Relaxed structures: Cmm2 V2MoO8(010) on P21/m PbTi3O7(100)

3 cells of V2MoO8(010) on 1 of PbTi3O7(100), with [001] along [010]; the film is strained by −2.2% and −4.8% in the plane and +1.9% along its normal. The learned potential PET-MAD placed the film on the substrate, for up to three pairs of terminations. DFT then relaxed up to 6 Å on each side of the interface, with the rest of the substrate held and the rest of the film rigid, and the same atoms of each slab alone.

The interface (9 Mo, 114 O, 6 Pb, 18 Ti and 18 V atoms), relaxed in r2SCAN+rVV10:
165
Lattice="3.8079 0 0 0 10.7219 0 0 0 61.44" pbc="T T F"
Pb 2.676 4.617 6.617
O 1.058 6.358 6.962
O 0.904 3.631 7.619
O 0.967 9.135 8.055
O 2.85 0.628 8.181
Ti 2.87 9.646 8.423
Ti 0.983 7.157 8.51
O 2.878 7.548 8.876
Ti 0.921 3.531 9.443
O 0.952 5.494 9.501
O 2.834 3.2 9.587
O 0.935 1.581 9.938
Ti 2.84 1.295 10.079
O 2.861 9.925 10.262
O 0.963 7.807 10.809
Ti 2.865 8.136 11.124
Ti 0.963 5.779 11.441
O 0.942 3.971 11.468
O 2.862 6.202 11.458
O 2.846 1.447 11.94
O 2.856 8.655 12.801
Pb 0.952 0.259 13.043
Pb 2.856 3.487 13.134
O 0.952 5.813 13.377
O 0.952 2.308 14.173
Ti 2.856 8.668 14.739
O 2.856 10.488 14.714
O 0.952 8.257 14.76
Ti 0.952 6.254 15.092
O 2.856 6.673 15.413
O 0.952 4.526 15.915
Ti 0.952 2.537 16.013
O 2.856 2.223 16.177
O 0.952 0.587 16.519
Ti 2.856 0.273 16.683
O 2.856 9.005 16.781
O 0.952 6.858 17.282
Ti 2.856 7.278 17.604
O 2.856 5.274 17.936
O 0.952 3.043 17.981
Ti 0.952 4.864 17.956
O 2.856 0.502 18.522
O 2.856 7.719 19.319
Pb 0.952 10.045 19.561
Pb 2.856 2.55 19.652
O 0.952 4.876 19.895
O 0.958 1.398 20.679
O 2.866 9.547 21.2
O 0.951 7.295 21.284
Ti 2.855 7.753 21.263
Ti 0.95 5.312 21.605
O 2.854 5.698 21.96
Ti 0.969 1.643 22.527
O 0.958 3.612 22.502
O 2.87 1.32 22.62
O 0.97 10.39 22.983
Ti 2.884 10.165 23.17
O 2.849 8.052 23.258
O 0.947 5.895 23.81
Ti 2.858 6.284 24.032
O 0.953 2.083 24.471
Ti 0.955 3.781 24.567
O 2.852 4.335 24.717
O 2.882 10.312 24.959
Pb 1.048 8.928 25.492
O 2.828 6.994 25.684
O 0.906 3.707 26.719
O 2.776 1.869 26.965
O 0.911 0.085 27.164
O 2.8 9.066 27.301
V 3.191 3.443 27.45
V 3.094 0.03 27.474
V 3.086 6.933 27.511
O 0.908 7.108 27.478
O 2.776 5.291 27.66
O 3.34 3.273 29.123
O 3.007 0.189 29.207
O 2.932 7.386 29.325
O 2.904 5.318 30.885
O 1.132 0.013 31.033
O 1.199 3.59 31.104
O 1.122 7.097 31.15
Mo 3.221 7.133 31.076
Mo 3.239 10.715 31.108
O 2.839 1.823 31.224
Mo 3.307 3.552 31.156
O 2.855 8.987 31.213
O 3.078 0.082 33.007
O 3.078 3.656 33.007
O 3.078 7.23 33.007
V 3.378 0.055 34.75
V 3.378 3.628 34.75
V 3.378 7.202 34.75
O 1.159 0.268 34.773
O 1.159 3.842 34.773
O 1.159 7.416 34.773
O 3.084 1.937 35.208
O 3.084 5.511 35.208
O 3.084 9.085 35.208
O 3.086 0.149 36.802
O 3.086 3.723 36.802
O 3.086 7.297 36.802
O 1.161 2.048 37.228
O 1.161 5.622 37.228
O 1.161 9.196 37.228
V 3.379 1.837 37.251
V 3.379 5.411 37.251
V 3.379 8.985 37.251
O 3.08 1.872 39.001
O 3.08 5.446 39.001
O 3.08 9.02 39.001
O 2.889 0.082 40.899
Mo 3.289 1.818 40.892
O 1.176 1.928 40.895
O 2.889 3.656 40.899
Mo 3.289 5.392 40.892
O 1.176 5.502 40.895
O 2.889 7.23 40.899
Mo 3.289 8.966 40.892
O 1.176 9.076 40.895
O 3.078 1.869 42.791
O 3.078 5.443 42.791
O 3.078 9.017 42.791
V 3.378 1.842 44.534
V 3.378 5.415 44.534
V 3.378 8.989 44.534
O 1.159 2.055 44.558
O 1.159 5.629 44.558
O 1.159 9.203 44.558
O 3.084 0.15 44.992
O 3.084 3.724 44.992
O 3.084 7.298 44.992
O 3.086 1.936 46.587
O 3.086 5.51 46.587
O 3.086 9.084 46.587
V 3.379 0.05 47.035
O 1.161 0.261 47.013
V 3.379 3.624 47.035
O 1.161 3.835 47.013
V 3.379 7.198 47.035
O 1.161 7.409 47.013
O 3.08 0.085 48.785
O 3.08 3.659 48.785
O 3.08 7.233 48.785
O 1.16 0.095 50.684
Mo 3.27 0.092 50.673
O 2.861 1.88 50.677
O 1.16 3.669 50.684
Mo 3.27 3.666 50.673
O 2.861 5.454 50.677
O 1.16 7.243 50.684
Mo 3.27 7.24 50.673
O 2.861 9.028 50.677
O 3.073 0.091 52.576
O 3.073 3.665 52.576
O 3.073 7.239 52.576
V 3.215 0.068 54.31
V 3.215 3.642 54.31
V 3.215 7.216 54.31
O 1.007 0.216 54.568
O 1.007 3.789 54.568
O 1.007 7.364 54.568
O 2.922 2.011 54.758
O 2.922 5.585 54.758
O 2.922 9.159 54.758

The strained slab of Cmm2 V2MoO8(010) alone (9 Mo, 72 O and 18 V atoms), relaxed in r2SCAN+rVV10:
99
Lattice="3.8079 0 0 0 10.7219 0 0 0 40.96" pbc="T T F"
O 2.93 1.708 6.574
O 2.93 5.282 6.575
O 2.93 8.857 6.575
O 1.015 3.503 6.842
O 1.015 7.078 6.841
O 1.015 10.652 6.843
V 3.221 0.096 7.059
V 3.221 3.669 7.059
V 3.221 7.244 7.059
O 3.064 0.091 8.803
O 3.063 3.663 8.803
O 3.064 7.238 8.803
O 1.159 0.105 10.677
Mo 3.265 0.105 10.697
O 2.87 1.887 10.73
O 1.159 3.679 10.677
Mo 3.265 3.679 10.697
O 2.87 5.461 10.729
O 1.159 7.253 10.677
Mo 3.265 7.253 10.698
O 2.871 9.035 10.729
O 3.086 0.085 12.592
O 3.086 3.659 12.592
O 3.086 7.233 12.592
V 3.386 0.058 14.335
V 3.386 3.631 14.335
V 3.386 7.205 14.335
O 1.166 0.271 14.359
O 1.166 3.845 14.359
O 1.166 7.419 14.359
O 3.091 1.94 14.793
O 3.091 5.514 14.793
O 3.091 9.088 14.793
O 3.093 0.152 16.387
O 3.093 3.726 16.387
O 3.093 7.3 16.387
V 3.387 1.84 16.836
O 1.168 2.051 16.813
V 3.387 5.414 16.836
O 1.168 5.625 16.813
V 3.387 8.988 16.836
O 1.168 9.199 16.813
O 3.087 1.875 18.586
O 3.087 5.449 18.586
O 3.087 9.023 18.586
O 2.897 0.085 20.485
Mo 3.297 1.821 20.477
O 1.184 1.931 20.481
O 2.897 3.659 20.485
Mo 3.297 5.395 20.477
O 1.184 5.505 20.481
O 2.897 7.233 20.485
Mo 3.297 8.969 20.477
O 1.184 9.079 20.481
O 3.086 1.872 22.376
O 3.086 5.446 22.376
O 3.086 9.02 22.376
V 3.386 1.844 24.119
O 1.166 2.058 24.143
V 3.386 5.418 24.119
O 1.166 5.632 24.143
V 3.386 8.992 24.119
O 1.166 9.206 24.143
O 3.091 0.153 24.578
O 3.091 3.727 24.578
O 3.091 7.301 24.578
O 3.093 1.939 26.172
O 3.093 5.513 26.172
O 3.093 9.087 26.172
V 3.387 0.053 26.621
O 1.168 0.264 26.598
V 3.387 3.627 26.621
O 1.168 3.838 26.598
V 3.387 7.201 26.621
O 1.168 7.412 26.598
O 3.087 0.088 28.371
O 3.087 3.662 28.371
O 3.087 7.236 28.371
O 1.168 0.098 30.269
Mo 3.278 0.095 30.258
O 2.869 1.883 30.262
O 1.168 3.672 30.269
Mo 3.278 3.669 30.258
O 2.869 5.457 30.262
O 1.168 7.246 30.269
Mo 3.278 7.243 30.258
O 2.869 9.031 30.262
O 3.08 0.094 32.161
O 3.08 3.668 32.161
O 3.08 7.242 32.161
V 3.223 0.071 33.895
V 3.223 3.645 33.895
V 3.223 7.219 33.895
O 1.014 0.218 34.153
O 1.014 3.792 34.153
O 1.014 7.366 34.153
O 2.93 2.014 34.343
O 2.93 5.588 34.343
O 2.93 9.162 34.343
